Relaxed structures from a DFT study of these cases:
- a 2-atom Ag cluster on bare monoclinic HfO2(-111)
- a single Ag adatom on bare monoclinic HfO2(-111)
- a 3-atom Ag cluster on bare monoclinic HfO2(-111)
- a 4-atom Ag cluster on bare monoclinic HfO2(-111)
- a 5-atom Ag cluster on bare monoclinic HfO2(-111)
- a 6-atom Ag cluster on bare monoclinic HfO2(-111)

They can include metastable forms and reference structures, such as a clean host or a free molecule. Learned potentials proposed many of the starting structures, and made any amorphous part.

A slab (Ag6Hf36O72), relaxed in PBEsol with the first 36 atoms held:
114
Lattice="11.8704 0 0 -4.9449 11.0328 0 0 0 27.3" pbc="T T F"
O 7.924 3.174 2
O 2.319 6.852 2
O -3.286 10.529 2
O 10.59 0.416 2.448
O 4.985 4.093 2.448
O -0.62 7.771 2.448
O 4.385 0.5 2.553
O -1.22 4.177 2.553
O 5.045 7.855 2.553
O 8.164 0.628 2.949
Hf 9.442 2.306 2.904
O 2.559 4.306 2.949
Hf 3.837 5.984 2.904
O -3.046 7.983 2.949
Hf -1.768 9.662 2.904
O 1.771 1.988 3.136
O 8.036 5.665 3.136
O 2.431 9.343 3.136
Hf 3.79 2.556 3.16
Hf -1.815 6.234 3.16
Hf 4.451 9.911 3.16
Hf 6.25 0.095 3.445
Hf 0.579 0.316 3.425
Hf 0.645 3.772 3.445
Hf 6.844 3.994 3.425
Hf 6.91 7.45 3.445
Hf 1.239 7.671 3.425
O 5.826 2.098 3.943
O 0.221 5.776 3.943
O 6.486 9.454 3.943
O -0.571 2.208 4.154
O 5.695 5.886 4.154
O 0.09 9.564 4.154
O 8.513 3.06 4.492
O 2.908 6.738 4.492
O -2.697 10.416 4.492
O 3.729 2.905 5.141
O -1.863 6.572 5.121
O 4.397 10.247 5.125
O 6.63 0.183 5.495
O 1.04 3.849 5.504
O 7.29 7.539 5.491
O 0.236 0.268 5.727
O 6.49 3.945 5.731
O 0.888 7.614 5.736
Hf 5.463 2.035 6.038
Hf -0.101 5.688 6.035
Hf 6.139 9.37 6.022
O 4.207 0.427 6.179
O -1.389 4.102 6.185
O 4.864 7.786 6.2
Hf -0.281 2.245 6.266
Hf 5.979 5.931 6.286
Hf 0.377 9.599 6.265
Hf 8.533 3.536 6.481
Hf 2.921 7.186 6.512
Hf -2.673 10.891 6.49
O 9.64 1.675 6.56
O 4.048 5.353 6.583
O -1.559 9.03 6.585
Hf 8.371 0.096 6.723
Hf -2.835 7.437 6.719
Hf 2.775 3.775 6.792
O 8.028 5.515 7.028
O 2.421 9.187 7.033
O 1.761 1.836 7.072
O 7.217 1.926 7.266
O 1.63 5.591 7.295
O -3.988 9.276 7.265
O -1.13 6.531 7.602
O 5.181 10.257 7.619
O 4.501 2.866 7.674
O -0.271 2.698 8.275
O 6.041 6.458 8.283
O 0.433 10.14 8.27
O 8.834 3.562 8.598
O -2.367 10.914 8.607
O 3.222 7.284 8.664
O 8.027 0.01 8.798
O -3.164 7.361 8.811
O 2.413 3.686 8.885
Hf 2.113 9.121 9.249
Hf 1.442 1.759 9.294
Hf 7.594 1.997 9.318
Hf 7.692 5.441 9.278
Hf -3.591 9.354 9.315
O 0.814 7.485 9.393
Hf 2.019 5.704 9.462
O 0.24 0.124 9.597
O 6.495 3.781 9.592
Hf -1.156 6.888 9.563
Hf 5.146 10.623 9.574
Hf 4.471 3.224 9.686
O 0.053 5.136 9.741
Hf -1.229 3.482 9.822
O 5.724 1.445 9.921
Hf 5.091 7.187 9.914
O 6.382 8.86 9.873
Hf -0.525 10.803 9.863
O 4.046 5.275 9.993
O 9.464 1.607 10.201
O -1.729 8.96 10.209
O 3.263 1.606 10.302
O -2.343 5.339 10.291
O 3.961 9.121 10.26
O 0.284 2.555 10.779
O 6.705 6.294 10.756
O 0.982 9.838 10.788
Ag 1.468 3.899 11.975
Ag 1.655 8.007 11.979
Ag 2.995 5.864 12.532
Ag 5.678 5.64 12.698
Ag 4.082 3.45 12.815
Ag 4.374 8.052 12.872

A slab (Ag6Hf36O72), relaxed in rev-vdW-DF2 with the first 36 atoms held:
114
Lattice="11.8704 0 0 -4.9449 11.0328 0 0 0 27.3" pbc="T T F"
O 7.924 3.174 2
O 2.319 6.852 2
O -3.286 10.529 2
O 10.59 0.416 2.448
O 4.985 4.093 2.448
O -0.62 7.771 2.448
O 4.385 0.5 2.553
O -1.22 4.177 2.553
O 5.045 7.855 2.553
O 8.164 0.628 2.949
Hf 9.442 2.306 2.904
O 2.559 4.306 2.949
Hf 3.837 5.984 2.904
O -3.046 7.983 2.949
Hf -1.768 9.662 2.904
O 1.771 1.988 3.136
O 8.036 5.665 3.136
O 2.431 9.343 3.136
Hf 3.79 2.556 3.16
Hf -1.815 6.234 3.16
Hf 4.451 9.911 3.16
Hf 6.25 0.095 3.445
Hf 0.579 0.316 3.425
Hf 0.645 3.772 3.445
Hf 6.844 3.994 3.425
Hf 6.91 7.45 3.445
Hf 1.239 7.671 3.425
O 5.826 2.098 3.943
O 0.221 5.776 3.943
O 6.486 9.454 3.943
O -0.571 2.208 4.154
O 5.695 5.886 4.154
O 0.09 9.564 4.154
O 8.513 3.06 4.492
O 2.908 6.738 4.492
O -2.697 10.416 4.492
O -1.867 6.576 5.135
O 4.394 10.249 5.14
O 3.727 2.909 5.156
O 6.637 0.184 5.509
O 1.046 3.852 5.519
O 7.296 7.541 5.505
O 0.232 0.266 5.747
O 6.486 3.943 5.752
O 0.885 7.612 5.758
Hf 6.141 9.374 6.044
Hf 5.464 2.038 6.059
Hf -0.101 5.692 6.057
O 4.205 0.426 6.195
O -1.392 4.101 6.202
O 4.862 7.785 6.22
Hf -0.281 2.246 6.29
Hf 5.98 5.932 6.311
Hf 0.377 9.601 6.289
Hf 8.53 3.53 6.502
Hf 2.919 7.182 6.534
Hf -2.675 10.884 6.512
O 9.639 1.67 6.581
O 4.047 5.347 6.611
O -1.56 9.025 6.608
Hf -2.836 7.428 6.748
Hf 8.37 0.086 6.752
Hf 2.772 3.766 6.822
O 1.762 1.833 7.101
O 8.027 5.512 7.057
O 2.422 9.184 7.064
O 7.209 1.921 7.307
O 1.623 5.586 7.335
O -3.996 9.269 7.307
O -1.127 6.521 7.647
O 4.503 2.855 7.718
O 5.185 10.246 7.665
O -0.279 2.691 8.316
O 6.033 6.451 8.325
O 0.423 10.135 8.312
O 8.838 3.56 8.633
O -2.364 10.909 8.641
O 3.224 7.278 8.705
O 8.027 0.007 8.844
O 2.412 3.682 8.937
O -3.161 7.356 8.857
Hf 1.438 1.756 9.345
Hf 7.69 5.441 9.332
Hf 2.108 9.12 9.304
Hf 7.59 1.993 9.372
Hf -3.594 9.348 9.37
Hf 2.016 5.698 9.517
O 0.814 7.485 9.46
O 6.492 3.783 9.648
Hf -1.157 6.881 9.623
Hf 5.14 10.616 9.636
O 0.235 0.121 9.651
Hf 4.469 3.219 9.743
O 0.053 5.127 9.802
Hf -1.236 3.473 9.884
O 6.38 8.853 9.934
Hf -0.534 10.799 9.924
O 5.721 1.44 9.979
Hf 5.086 7.18 9.976
O 4.038 5.27 10.088
O 9.455 1.604 10.28
O -1.735 8.956 10.288
O 3.949 9.109 10.332
O 3.251 1.602 10.375
O -2.35 5.329 10.37
O 0.291 2.552 10.84
O 6.708 6.295 10.817
O 0.991 9.847 10.851
Ag 1.468 3.892 12.116
Ag 1.645 8.014 12.112
Ag 3.031 5.868 12.672
Ag 5.758 5.643 12.849
Ag 4.147 3.408 12.929
Ag 4.434 8.093 13.004

A slab (Ag6Hf36O72), relaxed in PBEsol with the first 36 atoms held:
114
Lattice="11.8704 0 0 -4.9449 11.0328 0 0 0 27.3" pbc="T T F"
O 7.924 3.174 2
O 2.319 6.852 2
O -3.286 10.529 2
O 10.59 0.416 2.448
O 4.985 4.093 2.448
O -0.62 7.771 2.448
O 4.385 0.5 2.553
O -1.22 4.177 2.553
O 5.045 7.855 2.553
O 8.164 0.628 2.949
Hf 9.442 2.306 2.904
O 2.559 4.306 2.949
Hf 3.837 5.984 2.904
O -3.046 7.983 2.949
Hf -1.768 9.662 2.904
O 1.771 1.988 3.136
O 8.036 5.665 3.136
O 2.431 9.343 3.136
Hf 3.79 2.556 3.16
Hf -1.815 6.234 3.16
Hf 4.451 9.911 3.16
Hf 6.25 0.095 3.445
Hf 0.579 0.316 3.425
Hf 0.645 3.772 3.445
Hf 6.844 3.994 3.425
Hf 6.91 7.45 3.445
Hf 1.239 7.671 3.425
O 5.826 2.098 3.943
O 0.221 5.776 3.943
O 6.486 9.454 3.943
O -0.571 2.208 4.154
O 5.695 5.886 4.154
O 0.09 9.564 4.154
O 8.513 3.06 4.492
O 2.908 6.738 4.492
O -2.697 10.416 4.492
O 3.73 2.896 5.136
O -1.869 6.563 5.123
O 4.394 10.236 5.13
O 6.632 0.179 5.497
O 1.034 3.85 5.504
O 7.289 7.538 5.492
O 0.233 0.263 5.726
O 6.492 3.939 5.733
O 0.889 7.615 5.73
Hf 5.469 2.027 6.036
Hf -0.109 5.693 6.033
Hf 6.14 9.371 6.025
O 4.21 0.425 6.191
O -1.384 4.101 6.22
O 4.87 7.784 6.216
Hf -0.283 2.237 6.27
Hf 5.981 5.922 6.283
Hf 0.377 9.596 6.268
O 9.632 1.668 6.545
Hf 8.533 3.526 6.485
Hf 2.924 7.199 6.508
Hf -2.674 10.889 6.492
O 4.046 5.352 6.582
O -1.569 9.035 6.57
Hf 8.369 0.082 6.734
Hf -2.837 7.441 6.727
Hf 2.778 3.764 6.774
O 8.033 5.51 7.032
O 2.416 9.187 7.042
O 1.759 1.835 7.063
O 7.218 1.915 7.274
O 1.635 5.6 7.28
O -3.992 9.273 7.273
O -1.109 6.585 7.599
O 5.187 10.262 7.632
O 4.505 2.871 7.658
O -0.302 2.601 8.294
O 6.03 6.403 8.286
O 0.409 10.092 8.279
O 8.822 3.559 8.608
O -2.399 10.917 8.612
O 3.203 7.28 8.668
O -3.175 7.347 8.819
O 3.081 11.029 8.815
O 2.404 3.66 8.862
Hf 1.43 1.749 9.312
Hf 7.592 1.988 9.326
Hf 7.688 5.425 9.285
Hf 2.076 9.135 9.317
Hf -3.601 9.352 9.325
Hf 2.013 5.675 9.4
O 6.491 3.771 9.608
O 0.023 5.1 9.576
Hf -1.172 6.87 9.575
O 0.826 7.468 9.558
Hf 5.14 10.606 9.595
O 0.236 0.109 9.7
Hf 4.464 3.215 9.669
Hf -1.224 3.468 9.827
O 6.355 8.829 9.826
O 5.708 1.443 9.881
Hf 5.069 7.164 9.894
Hf -0.531 10.797 9.876
O 3.992 5.256 10.019
O 9.464 1.594 10.215
O -1.747 8.952 10.211
O 3.255 1.617 10.322
O -2.342 5.331 10.311
O 3.939 9.112 10.323
O 0.339 2.636 10.79
O 6.671 6.263 10.765
O 0.973 9.886 10.782
Ag 1.318 4.187 12.036
Ag 1.325 6.975 11.992
Ag 5.477 5.612 12.543
Ag 3.927 7.925 12.572
Ag 3.986 3.257 12.684
Ag 3.028 5.604 13.45

A slab (Ag6Hf36O72), relaxed in rev-vdW-DF2 with the first 36 atoms held:
114
Lattice="11.8704 0 0 -4.9449 11.0328 0 0 0 27.3" pbc="T T F"
O 7.924 3.174 2
O 2.319 6.852 2
O -3.286 10.529 2
O 10.59 0.416 2.448
O 4.985 4.093 2.448
O -0.62 7.771 2.448
O 4.385 0.5 2.553
O -1.22 4.177 2.553
O 5.045 7.855 2.553
O 8.164 0.628 2.949
Hf 9.442 2.306 2.904
O 2.559 4.306 2.949
Hf 3.837 5.984 2.904
O -3.046 7.983 2.949
Hf -1.768 9.662 2.904
O 1.771 1.988 3.136
O 8.036 5.665 3.136
O 2.431 9.343 3.136
Hf 3.79 2.556 3.16
Hf -1.815 6.234 3.16
Hf 4.451 9.911 3.16
Hf 6.25 0.095 3.445
Hf 0.579 0.316 3.425
Hf 0.645 3.772 3.445
Hf 6.844 3.994 3.425
Hf 6.91 7.45 3.445
Hf 1.239 7.671 3.425
O 5.826 2.098 3.943
O 0.221 5.776 3.943
O 6.486 9.454 3.943
O -0.571 2.208 4.154
O 5.695 5.886 4.154
O 0.09 9.564 4.154
O 8.513 3.06 4.492
O 2.908 6.738 4.492
O -2.697 10.416 4.492
O -1.873 6.563 5.138
O 4.389 10.236 5.144
O 3.727 2.899 5.152
O 6.637 0.181 5.511
O 1.039 3.851 5.519
O 7.294 7.539 5.506
O 0.229 0.26 5.746
O 6.488 3.937 5.754
O 0.885 7.613 5.751
Hf 6.141 9.374 6.047
Hf 5.47 2.03 6.059
Hf -0.109 5.696 6.055
O 4.207 0.425 6.211
O -1.386 4.099 6.243
O 4.868 7.783 6.24
Hf -0.284 2.237 6.295
Hf 5.98 5.923 6.31
Hf 0.377 9.597 6.292
Hf 8.53 3.52 6.506
Hf 2.921 7.192 6.531
Hf -2.678 10.882 6.513
O 9.63 1.663 6.561
O 4.043 5.345 6.601
O -1.57 9.028 6.59
Hf 8.367 0.073 6.763
Hf 2.774 3.755 6.805
Hf -2.838 7.431 6.754
O 1.76 1.831 7.093
O 8.032 5.506 7.061
O 2.417 9.182 7.072
O 7.209 1.911 7.315
O 1.627 5.593 7.321
O -4 9.265 7.314
O -1.107 6.574 7.642
O 4.508 2.862 7.704
O 5.193 10.257 7.676
O -0.312 2.587 8.336
O 6.016 6.388 8.333
O 0.397 10.082 8.322
O 8.826 3.554 8.643
O -2.396 10.908 8.646
O 3.209 7.269 8.707
O 2.404 3.655 8.914
O -3.174 7.338 8.864
O 3.079 11.024 8.858
Hf 7.686 5.422 9.338
Hf 1.426 1.741 9.363
Hf 7.587 1.982 9.381
Hf 2.073 9.131 9.366
Hf -3.606 9.342 9.381
Hf 2.006 5.67 9.458
O 0.022 5.09 9.643
Hf -1.172 6.862 9.633
O 0.824 7.464 9.607
Hf 4.46 3.207 9.73
O 6.486 3.771 9.672
Hf 5.133 10.596 9.655
O 0.233 0.101 9.762
O 5.703 1.436 9.94
Hf -1.23 3.455 9.891
O 6.349 8.815 9.879
Hf -0.539 10.787 9.939
Hf 5.062 7.152 9.964
O 3.978 5.25 10.128
O 9.453 1.59 10.294
O -1.754 8.945 10.289
O 3.245 1.606 10.392
O -2.348 5.319 10.389
O 3.929 9.097 10.388
O 6.683 6.268 10.827
O 0.98 9.88 10.847
O 0.344 2.629 10.851
Ag 1.36 6.969 12.138
Ag 1.363 4.156 12.171
Ag 5.576 5.601 12.698
Ag 4.013 7.945 12.743
Ag 4.085 3.195 12.825
Ag 3.095 5.579 13.625
